Relaxed point defects in RbCO2N5 (Cc)

Each is one defect in a periodic cell, named by the atoms that it adds and removes. Nearby atoms may have rearranged, and its site needn't be the most stable one. Unless it was free, the lattice is the bulk crystal's, which may come from another functional.

B in place of one C atom (BC5N30O12Rb6, charge -1), loosely relaxed in r2SCAN:
54
Lattice="6.0189 7.7388 -0.0075 -6.0189 7.7388 0.0075 -0.595 5.1592 8.7853" pbc="T T T"
N 2.84 7.204 1.231
N -3.092 9.893 1.234
N 1.574 7.637 1.294
N -4.361 10.309 1.327
N 2.704 12.406 1.31
N 1.488 12.951 1.402
N -2.302 10.692 1.942
N -2.44 5.4 1.999
N 3.622 7.996 1.953
N 1.6 3.654 2.087
N 1.513 8.721 2.06
N 1.548 14.052 2.147
C 2.779 8.909 2.437
C -3.183 6.394 2.49
C -3.148 11.591 2.451
N -2.646 7.437 3.289
N 3.197 9.981 3.27
N -2.725 12.656 3.297
O -1.416 7.43 3.494
O 4.412 10.084 3.508
O -1.517 12.728 3.571
O 2.449 5.721 3.693
O -3.411 8.296 3.735
O 2.344 10.757 3.71
Rb -0.244 4.815 4.393
Rb -0.42 10.036 4.426
Rb -0.232 15.307 4.401
N 2.559 13.305 5.534
N 2.547 8.209 5.619
N -3.534 10.859 5.617
N 1.291 7.759 5.717
N -4.783 10.336 5.668
N 1.292 12.889 5.663
N -2.672 10.135 6.335
N 3.35 12.536 6.27
N -2.657 15.18 6.342
N 1.196 16.974 6.415
N 1.268 6.685 6.501
N 1.236 11.841 6.477
B -3.476 9.079 6.845
C 2.511 11.657 6.823
C -3.474 14.261 6.858
N -2.97 7.975 7.707
N 2.938 10.613 7.688
N -3.013 13.23 7.724
O -1.742 7.933 8.016
O -1.794 13.182 7.959
O -1.873 18.298 7.98
O 2.097 9.81 8.105
O 2.273 14.823 8.135
O -3.835 12.447 8.203
Rb -0.714 10.556 8.704
Rb -0.439 15.792 8.687
Rb -0.622 5.431 8.762

B in place of one C atom (BC5N30O12Rb6, charge +1), loosely relaxed in r2SCAN:
54
Lattice="6.0189 7.7388 -0.0075 -6.0189 7.7388 0.0075 -0.595 5.1592 8.7853" pbc="T T T"
Rb 0.338 5.515 0.121
Rb -0.232 10.388 0.099
N -3.383 5.089 0.482
N 1.391 13.079 0.925
N -2.449 5.68 1.208
N 2.685 7.234 1.403
N -3.35 9.705 1.366
N 1.499 7.853 1.46
N -4.583 10.208 1.502
N 3.588 7.965 2.047
N -2.481 10.463 2.027
N 1.522 13.88 1.952
C -3.178 6.339 2.1
N 1.606 8.992 2.131
N 1.481 3.562 2.252
C 2.895 9.026 2.468
C -3.241 11.427 2.55
N -2.611 7.215 3.088
O -1.378 7.19 3.218
N 3.48 10.117 3.166
N -2.705 12.492 3.326
O 4.688 10.047 3.437
O 2.762 11.09 3.445
O -1.468 12.591 3.392
O -3.376 7.944 3.714
O -3.487 13.263 3.891
Rb -0.27 10.059 4.29
Rb -0.244 15.092 4.319
Rb -0.196 4.768 4.633
N 1.476 8.032 5.504
N 2.78 8.352 5.509
N 2.481 13.308 5.643
N 1.253 12.783 5.732
N -3.003 10.655 5.901
N -5.064 9.847 5.982
N 1.271 6.975 6.271
N 3.339 12.566 6.331
N -2.573 15.247 6.292
N 1.296 11.686 6.484
C -3.526 14.422 6.733
C 2.583 11.582 6.825
N -2.715 10.352 6.994
N 1.049 17.175 7.069
N 3.112 10.54 7.637
N -3.27 13.309 7.565
O -4.228 12.563 7.827
O -1.68 18.272 7.841
B -3.692 9.551 7.948
O -2.117 13.113 7.975
O 2.341 9.695 8.109
N -3.063 8.167 8.168
O -1.817 8.119 8.251
O 2.224 14.907 8.266
Rb -0.805 5.525 8.781

B in place of one C atom (BC5N30O12Rb6, atomic moments summing to 0.8 μB), loosely relaxed in r2SCAN:
54
Lattice="6.0189 7.7388 -0.0075 -6.0189 7.7388 0.0075 -0.595 5.1592 8.7853" pbc="T T T"
Rb -0.233 10.363 0.096
Rb 0.281 5.574 0.15
N -3.401 5.1 0.498
N 1.378 13.137 0.897
N -2.452 5.673 1.24
N -3.359 9.753 1.31
N 2.737 7.262 1.376
N 1.546 7.864 1.435
N -4.585 10.257 1.462
N 1.512 13.948 1.916
N 3.635 7.993 2.03
N -2.487 10.486 1.994
C -3.177 6.381 2.114
N 1.638 8.995 2.121
N 1.478 3.59 2.243
C 2.926 9.039 2.461
C -3.242 11.439 2.544
N -2.624 7.226 3.076
O -1.352 7.219 3.203
N 3.495 10.125 3.176
N -2.703 12.483 3.339
O 4.707 10.066 3.447
O -1.463 12.551 3.447
O 2.763 11.084 3.471
O -3.386 7.986 3.738
O -3.485 13.281 3.877
Rb -0.39 9.896 4.276
Rb -0.174 15.096 4.295
Rb -0.255 4.872 4.548
N 1.533 8.027 5.492
N 2.83 8.342 5.503
N 1.257 12.754 5.735
N 2.489 13.268 5.666
N -3.026 10.624 5.9
N -5.065 9.857 5.996
N 1.317 6.963 6.258
N -2.526 15.227 6.287
N 3.33 12.513 6.36
N 1.269 11.649 6.478
C -3.482 14.401 6.723
C 2.551 11.537 6.834
N -2.725 10.334 6.996
N 1.028 17.191 7.089
N -3.237 13.288 7.545
N 3.059 10.503 7.665
O -4.208 12.547 7.824
O -2.071 13.073 7.947
O -1.737 18.232 7.904
B -3.712 9.562 7.971
O 2.271 9.666 8.127
N -3.097 8.171 8.209
O 2.193 14.902 8.252
O -1.857 8.124 8.36
Rb -0.759 5.525 8.744

B in place of one C atom (BC5N30O12Rb6, charge +3), loosely relaxed in r2SCAN:
54
Lattice="6.0189 7.7388 -0.0075 -6.0189 7.7388 0.0075 -0.595 5.1592 8.7853" pbc="T T T"
N -3.503 5.022 0.277
Rb 0.415 6.057 0.364
Rb -0.654 10.089 0.558
N -2.644 5.899 0.786
N 1.429 12.547 1.049
N 1.929 8.335 1.348
N -4.1 9.736 1.421
N 0.879 2.847 1.506
N 2.923 7.444 1.463
C -3.263 6.217 1.907
N 2.267 9.465 1.951
N -3.071 10.213 2.095
N 1.576 13.318 2.083
N 3.919 7.975 2.165
N 1.22 3.877 2.264
C 3.485 9.207 2.44
C -3.528 11.36 2.598
O -1.53 7.464 2.703
N -2.725 7.178 2.852
N 4.229 10.148 3.209
O 3.784 11.307 3.266
O -1.483 12.052 3.321
N -2.714 12.235 3.357
O -3.483 7.616 3.705
O 5.259 9.773 3.784
O -3.247 13.136 4.018
Rb 0.762 10.575 4.185
Rb -0.217 5.383 4.483
Rb -0.357 14.583 4.463
N 3.026 13.088 5.74
N 2.553 8.672 5.881
N 1.723 12.828 5.909
N 1.25 8.324 5.995
N -1.862 10.115 6.243
N -2.698 15.427 6.318
N -0.274 17.842 6.422
N 1.157 7.101 6.474
N 3.739 12.294 6.526
C -3.584 14.48 6.662
N 1.569 11.858 6.805
N 0.745 17.662 6.835
N -2.765 9.998 6.88
O -4.118 12.289 7.024
N -3.22 13.171 7.029
C 2.821 11.556 7.157
O -2.036 12.928 7.302
O 1.059 15.08 7.509
B -4.016 9.558 7.707
N 2.079 15.724 7.745
N 3.159 10.538 8.088
O 3.171 15.278 8.095
O -1.651 18.144 8.394
O 2.274 9.822 8.554
Rb -0.631 5.658 8.698

B in place of one C atom (BC5N30O12Rb6, charge +2, atomic moments summing to 0.7 μB), loosely relaxed in r2SCAN:
54
Lattice="6.0189 7.7388 -0.0075 -6.0189 7.7388 0.0075 -0.595 5.1592 8.7853" pbc="T T T"
Rb -0.367 10.288 0.135
Rb 0.44 5.597 0.256
N -3.349 5.179 0.534
N 1.418 13.059 1.007
N -2.443 5.835 1.241
N 2.722 7.306 1.397
N 1.589 8.02 1.396
N -3.562 9.58 1.36
N -4.762 10.15 1.53
N 1.77 9.163 2.039
N -2.633 10.307 1.972
N 1.503 13.847 2.043
N 3.662 7.971 2.057
C -3.208 6.406 2.158
N 1.381 3.51 2.257
C 3.045 9.096 2.429
C -3.326 11.316 2.502
O -1.478 12.481 3.148
N -2.695 7.316 3.161
N 3.68 10.139 3.162
N -2.715 12.379 3.222
O -1.466 7.393 3.263
O 3.041 11.187 3.357
O 4.838 9.953 3.554
O -3.509 7.954 3.818
O -3.43 13.142 3.884
Rb 0.007 10.22 4.118
Rb -0.364 14.902 4.302
Rb -0.29 4.918 4.535
N 1.428 8.099 5.511
N 2.737 8.412 5.552
N 2.468 13.27 5.684
N 1.246 12.733 5.797
N -2.507 10.592 5.961
N 0.647 17.462 6.128
N 1.202 7 6.205
N -2.635 15.261 6.295
N 3.344 12.538 6.361
N 1.307 11.641 6.555
C -3.603 14.415 6.668
C 2.602 11.553 6.873
N -2.642 10.348 7.065
N 1.06 17.262 7.171
N -3.36 13.231 7.39
O -4.302 12.415 7.487
N 3.155 10.513 7.673
O -1.627 18.223 7.81
O -2.23 13.029 7.859
B -3.668 9.634 8.016
N -3.086 8.199 8.21
O 2.398 9.688 8.196
O 2.179 14.965 8.193
O -1.863 8.158 8.421
Rb -0.777 5.501 8.721

One interstitial He atom (C6HeN30O12Rb6), relaxed in r2SCAN with the lattice free:
55
Lattice="-0.5999 0.0222 8.8282 5.9925 7.7136 0.0081 -1.2578 15.5158 17.6975" pbc="T T T"
N 1.431 2.637 1.369
N 1.508 3.726 2.121
N 3.371 4.871 3.169
O 2.622 5.669 3.715
N 1.251 2.581 5.696
N 2.645 8.214 5.669
N 1.263 6.753 6.497
N 3.379 7.449 6.464
C 2.503 6.571 6.944
N 2.906 10.657 7.745
N 2.864 5.527 7.845
O 4.095 10.584 8.05
O 2.05 9.872 8.13
O 2.014 4.701 8.15
Rb -0.588 0.361 8.842
Rb 5.312 13.251 8.841
N 2.086 7.352 10.067
N 2.185 12.487 10.097
N 0.852 7.837 10.198
N 2.937 8.102 10.753
N 2.996 13.245 10.82
N 0.872 8.912 10.972
C 2.159 9.041 11.285
N 2.656 10.081 12.125
O 3.871 10.131 12.314
O 3.849 15.272 12.415
O 1.855 10.868 12.611
Rb -0.845 4.954 13.223
Rb -0.928 10.094 13.25
N 0.777 7.823 14.522
N 0.744 13.017 14.545
N 2.01 13.43 14.488
N 2.771 12.638 15.229
N 2.648 17.815 15.222
N 0.656 11.946 15.322
C 1.911 11.747 15.714
C 1.844 16.883 15.729
N 2.308 15.846 16.588
O 3.506 15.839 16.876
O 1.505 15.015 16.99
Rb 4.731 18.456 17.691
N 1.388 17.626 18.909
N 0.339 12.975 19.014
N 2.281 18.364 19.55
N 0.313 14.046 19.794
C 1.549 19.338 20.085
C 1.585 14.192 20.156
O 3.343 20.432 20.945
N 2.042 15.24 21.006
O 1.222 16.031 21.45
Rb 4.408 22.993 22.049
N 1.234 18.577 23.312
He 3.401 20.338 23.545
N -0.026 17.032 24.182
O 2.764 21.023 25.961

One Rb vacancy (C8N40O16Rb7, net moment 1 μB), relaxed in r2SCAN:
71
Lattice="0.595 5.1592 -8.7853 0.595 -5.1592 -8.7853 -10.8478 0 -17.5556" pbc="T T T"
Rb -9.949 -0.215 -30.764
N -8.388 1.596 -28.768
C -7.181 1.379 -28.252
N -6.899 0.321 -27.339
O -7.804 -0.456 -27.062
O -5.758 0.243 -26.887
N -8.007 -3.056 -25.312
N -9.171 -2.473 -25.088
N -7.765 2.116 -25.124
N -8.956 2.665 -24.86
N -7.077 -2.376 -24.666
N -6.809 2.839 -24.566
N -9.064 -1.418 -24.306
C -7.756 -1.394 -24.07
N -8.798 3.75 -24.128
C -7.48 3.826 -23.971
N -7.124 -0.395 -23.26
O -5.895 -0.399 -23.228
O -7.542 -4.637 -22.651
O -7.83 0.399 -22.66
Rb -4.683 2.169 -22.128
N -2.369 0.569 -20.906
N -8.793 -2.526 -20.786
N -8.71 2.791 -20.806
N -7.516 -2.149 -20.741
N -7.413 3.08 -20.742
N -3.486 -0.104 -20.621
N -1.34 0.003 -20.301
N -8.975 1.743 -20.04
N -6.85 -2.93 -19.901
N -6.807 2.229 -19.921
N -3.203 -1.12 -19.819
C -1.887 -1.02 -19.653
C -7.792 1.429 -19.521
N -7.588 0.33 -18.626
O -8.511 -0.444 -18.444
O -6.478 0.238 -18.093
Rb -4.85 2.859 -17.651
Rb -4.835 -2.209 -17.522
N -1.841 -0.044 -16.647
N -3.127 0.271 -16.478
N -1.1 0.659 -15.808
N -3.294 -4.123 -15.617
N -3.243 1.196 -15.53
C -1.987 1.405 -15.152
C -2.074 -3.92 -15.125
N -7.441 -0.312 -14.431
O -6.206 -0.322 -14.379
N -1.736 -2.79 -14.321
N -1.614 2.348 -14.152
O -2.59 -1.927 -14.148
O -0.6 -2.739 -13.854
O -0.422 2.424 -13.855
O -2.492 3.036 -13.651
Rb -5.251 2.227 -13.218
N -3.208 0.23 -11.925
N -1.959 0.111 -11.703
N -3.899 -0.848 -11.296
C -1.79 -1.045 -10.919
N -3.057 -1.598 -10.695
O -0.703 -1.469 -10.511
O -0.497 3.282 -10.167
N -1.723 3.201 -10.11
O -2.327 2.353 -9.457
O 0.352 -4.024 -9.258
Rb 0.38 0.721 -8.861
N -0.017 -3.232 -8.601
N -3.758 -0.094 -7.515
N -2.502 -0.533 -7.426
N -1.791 0.299 -6.675
Rb 0.184 -0.205 -4.107
